Relaxed structures: Fm-3m SrF2(110) on P63/mmc AgCoO2(10-10)

3 cells of SrF2(110) on 2 of AgCoO2(10-10), with [001] along [1-210]; the film is strained by −0.1% and −1.2% in the plane and +0.5% along its normal. The learned potential PET-MAD placed the film on the substrate, for up to three pairs of terminations. DFT then relaxed up to 6 Å on each side of the interface, with the rest of the substrate held and the rest of the film rigid, and the same atoms of each slab alone.

The interface (36 Ag, 36 Co, 54 F, 72 O and 27 Sr atoms), relaxed in r2SCAN+rVV10:
225
Lattice="5.7059 0 0 0 12.2422 0 0 0 53.76" pbc="T T F"
Ag 1.428 3.066 6.828
Ag 4.281 3.066 6.828
O 1.424 0.986 6.912
O 4.277 0.986 6.912
O 1.43 5.143 6.913
O 4.283 5.143 6.913
Co 2.851 0.126 7.704
Co 5.704 0.126 7.704
Co 0.004 6.002 7.705
Co 2.857 6.002 7.705
Ag 1.428 9.185 8.418
Ag 4.281 9.185 8.418
O 1.431 7.076 8.453
O 4.284 7.076 8.453
O 1.425 11.293 8.451
O 4.277 11.293 8.451
Ag 0.001 3.063 9.294
Ag 2.854 3.063 9.294
O 2.852 0.925 9.357
O 5.705 0.925 9.357
O 0.003 5.202 9.353
O 2.856 5.202 9.353
Co 1.428 6.153 10.144
Co 4.281 6.153 10.144
Co 1.425 12.213 10.144
Co 4.278 12.213 10.144
Ag 0.002 9.183 10.928
Ag 2.854 9.183 10.928
O 0.003 7.086 10.966
O 2.856 7.086 10.966
O 0.001 11.277 10.964
O 2.853 11.277 10.964
O 1.427 0.945 11.777
O 4.28 0.945 11.777
Ag 1.427 3.061 11.766
Ag 4.28 3.061 11.766
O 1.428 5.177 11.776
O 4.281 5.177 11.776
Co 0 0 12.602
Co 2.853 0 12.602
Co 0 6.121 12.602
Co 2.853 6.121 12.602
O 1.427 7.08 13.426
O 4.279 7.08 13.426
Ag 1.427 9.182 13.426
Ag 4.279 9.182 13.426
O 1.427 11.283 13.426
O 4.279 11.283 13.426
O 0 0.959 14.25
O 2.853 0.959 14.25
Ag 0 3.061 14.25
Ag 2.853 3.061 14.25
O 0 5.162 14.25
O 2.853 5.162 14.25
Co 1.427 0 15.073
Co 4.279 0 15.073
Co 1.427 6.121 15.073
Co 4.279 6.121 15.073
O 0 7.08 15.897
O 2.853 7.08 15.897
Ag 0 9.182 15.897
Ag 2.853 9.182 15.897
O 0 11.283 15.897
O 2.853 11.283 15.897
O 1.427 0.959 16.72
O 4.279 0.959 16.72
Ag 1.427 3.061 16.72
Ag 4.279 3.061 16.72
O 1.427 5.162 16.72
O 4.279 5.162 16.72
Co 0 0 17.544
Co 2.853 0 17.544
Co 0 6.121 17.544
Co 2.853 6.121 17.544
O 1.427 7.08 18.367
O 4.279 7.08 18.367
Ag 1.427 9.182 18.367
Ag 4.279 9.182 18.367
O 1.427 11.283 18.367
O 4.279 11.283 18.367
O 0 0.959 19.191
O 2.853 0.959 19.191
Ag 0 3.061 19.191
Ag 2.853 3.061 19.191
O 0 5.162 19.191
O 2.853 5.162 19.191
Co 1.427 0 20.015
Co 4.279 0 20.015
Co 1.427 6.121 20.015
Co 4.279 6.121 20.015
O 0 7.08 20.838
O 2.853 7.08 20.838
Ag 0 9.182 20.838
Ag 2.853 9.182 20.838
O 0 11.283 20.838
O 2.853 11.283 20.838
O 1.427 0.959 21.662
O 4.279 0.959 21.662
Ag 1.427 3.061 21.662
Ag 4.279 3.061 21.662
O 1.427 5.162 21.662
O 4.279 5.162 21.662
Co 0 0 22.485
Co 2.853 0 22.485
Co 0 6.121 22.485
Co 2.853 6.121 22.485
O 1.426 7.069 23.315
O 4.279 7.067 23.319
Ag 1.427 9.182 23.337
Ag 4.28 9.181 23.35
O 1.427 11.295 23.315
O 4.279 11.296 23.318
O 0.001 0.971 24.12
O 2.853 0.971 24.12
Ag 0.003 3.06 24.148
Ag 2.85 3.06 24.148
O 0.001 5.15 24.12
O 2.852 5.149 24.119
Co 1.427 0.032 24.947
Co 1.427 6.088 24.947
Co 4.28 0.035 24.952
Co 4.279 6.085 24.952
O 2.854 7.031 25.75
O 5.704 7.03 25.75
Ag 0.024 9.181 25.837
Ag 2.831 9.181 25.837
O 2.855 11.332 25.75
O 5.705 11.332 25.75
O 1.427 0.972 26.626
O 4.28 0.982 26.635
O 1.426 5.147 26.625
O 4.279 5.136 26.634
Ag 1.427 3.059 26.681
Ag 4.28 3.059 26.651
Co 0.016 6.188 27.378
Co 2.837 6.188 27.377
Co 0.017 12.173 27.378
Co 2.837 12.173 27.378
O 4.279 7.088 28.137
O 4.28 11.271 28.137
O 1.426 7.078 28.151
Ag 4.28 9.18 28.172
O 1.427 11.281 28.15
Ag 1.427 9.18 28.35
F 2.9 1.069 30.402
F 5.662 1.069 30.402
F 2.899 5.042 30.401
F 5.661 5.042 30.4
F 2.912 9.177 30.498
F 5.649 9.177 30.499
Sr 4.281 3.055 30.556
Sr 4.28 7.056 30.619
Sr 4.28 11.298 30.619
Sr 1.428 1.031 32.425
Sr 1.427 5.08 32.424
F 2.866 3.056 32.515
F 5.695 3.056 32.515
Sr 1.427 9.177 32.487
F 0.019 7.116 32.554
F 2.836 7.116 32.554
F 0.019 11.238 32.554
F 2.836 11.238 32.554
F 0.01 1.024 34.547
F 2.845 1.025 34.547
F 0.01 5.087 34.547
F 2.845 5.087 34.547
Sr 4.28 3.056 34.575
Sr 4.28 7.127 34.581
F 0.002 9.177 34.559
F 2.853 9.177 34.559
Sr 4.28 11.227 34.581
Sr 1.428 1.015 36.605
F 2.858 3.057 36.605
F 5.702 3.055 36.605
Sr 1.428 5.096 36.605
F 2.858 7.137 36.605
F 5.702 7.135 36.605
Sr 1.428 9.177 36.605
F 2.858 11.218 36.605
F 5.702 11.216 36.605
F 0.005 1.016 38.657
F 2.849 1.014 38.657
Sr 4.28 3.056 38.658
F 0.005 5.097 38.657
F 2.849 5.095 38.657
Sr 4.28 7.136 38.658
F 0.005 9.178 38.657
F 2.849 9.176 38.657
Sr 4.28 11.217 38.658
Sr 1.428 1.015 40.71
F 2.858 3.057 40.71
F 5.702 3.055 40.71
Sr 1.428 5.096 40.71
F 2.858 7.137 40.71
F 5.702 7.135 40.71
Sr 1.428 9.177 40.71
F 2.858 11.218 40.71
F 5.702 11.216 40.71
Sr 4.281 3.056 42.742
Sr 4.281 7.137 42.742
Sr 4.281 11.218 42.742
F 0.01 1.014 42.776
F 2.849 1.014 42.776
F 0.01 5.095 42.776
F 2.849 5.095 42.776
F 0.01 9.176 42.776
F 2.849 9.176 42.776
F 2.853 3.053 44.791
F 5.705 3.053 44.79
F 2.853 7.134 44.791
F 5.705 7.134 44.79
F 2.853 11.215 44.791
F 5.705 11.214 44.79
Sr 1.427 1.012 44.873
Sr 1.427 5.093 44.873
Sr 1.427 9.174 44.873
Sr 4.28 3.051 46.715
Sr 4.28 7.132 46.715
Sr 4.28 11.213 46.715
F 2.933 1.011 46.844
F 5.631 1.011 46.844
F 2.933 5.091 46.844
F 5.631 5.092 46.844
F 2.933 9.172 46.844
F 5.631 9.173 46.844

The strained slab of Fm-3m SrF2(110) alone (54 F and 27 Sr atoms), relaxed in r2SCAN+rVV10:
81
Lattice="5.7059 0 0 0 12.2422 0 0 0 30.24" pbc="T T F"
F 2.934 1.011 6.934
F 5.633 1.012 6.931
F 2.933 5.092 6.936
F 5.633 5.092 6.933
F 2.934 9.172 6.936
F 5.631 9.173 6.934
Sr 4.282 3.052 7.066
Sr 4.282 7.132 7.066
Sr 4.282 11.214 7.066
Sr 1.429 1.014 8.902
Sr 1.429 5.095 8.903
Sr 1.429 9.175 8.903
F 0.003 3.054 8.988
F 2.855 3.054 8.988
F 0.002 7.134 8.988
F 2.855 7.136 8.988
F 0.003 11.215 8.988
F 2.854 11.215 8.988
F 0.008 1.015 11.006
F 2.849 1.015 11.007
Sr 4.281 3.055 11.038
F 0.007 5.096 11.006
F 2.848 5.096 11.006
Sr 4.281 7.137 11.039
F 0.008 9.176 11.007
F 2.848 9.177 11.006
Sr 4.281 11.217 11.038
Sr 1.428 1.016 13.07
F 2.858 3.057 13.069
F 5.702 3.055 13.069
Sr 1.428 5.096 13.07
F 2.858 7.138 13.069
F 5.702 7.136 13.069
Sr 1.428 9.177 13.07
F 2.858 11.218 13.069
F 5.702 11.217 13.069
F 0.005 1.017 15.122
F 2.85 1.015 15.122
Sr 4.281 3.056 15.122
F 0.005 5.097 15.122
F 2.85 5.096 15.122
Sr 4.281 7.137 15.122
F 0.005 9.178 15.122
F 2.85 9.176 15.122
Sr 4.281 11.218 15.122
Sr 1.428 1.016 17.174
F 2.858 3.057 17.174
F 5.702 3.055 17.174
Sr 1.428 5.096 17.174
F 2.858 7.138 17.174
F 5.702 7.136 17.174
Sr 1.428 9.177 17.174
F 2.858 11.218 17.174
F 5.702 11.217 17.174
F 0.01 1.015 19.24
F 2.849 1.014 19.24
Sr 4.281 3.057 19.206
F 0.01 5.095 19.24
F 2.849 5.095 19.24
Sr 4.281 7.137 19.206
F 0.01 9.176 19.24
F 2.849 9.176 19.24
Sr 4.281 11.218 19.206
Sr 1.427 1.013 21.337
F 0 3.053 21.255
F 2.853 3.054 21.255
Sr 1.427 5.094 21.337
F 0 7.134 21.255
F 2.853 7.135 21.255
Sr 1.427 9.174 21.337
F 0 11.215 21.255
F 2.853 11.215 21.255
Sr 4.28 3.051 23.179
Sr 4.28 7.132 23.179
Sr 4.28 11.213 23.179
F 2.933 1.011 23.309
F 5.631 1.012 23.308
F 2.933 5.092 23.309
F 5.631 5.092 23.308
F 2.933 9.173 23.309
F 5.631 9.173 23.308
